Relaxed crystal structures

Sb(N3)3 (R-3), relaxed in r2SCAN+rVV10:
{"group": "R-3", "cell": {"a": 7.127, "c": 19.123}, "sites": [["Sb", "6c", 0, 0, 0.1931], ["N", "18f", 0.0067, 0.2471, 0.1261], ["N", "18f", 0.0071, 0.4947, 0.7505], ["N", "18f", 0.0423, 0.2644, 0.6224]]}
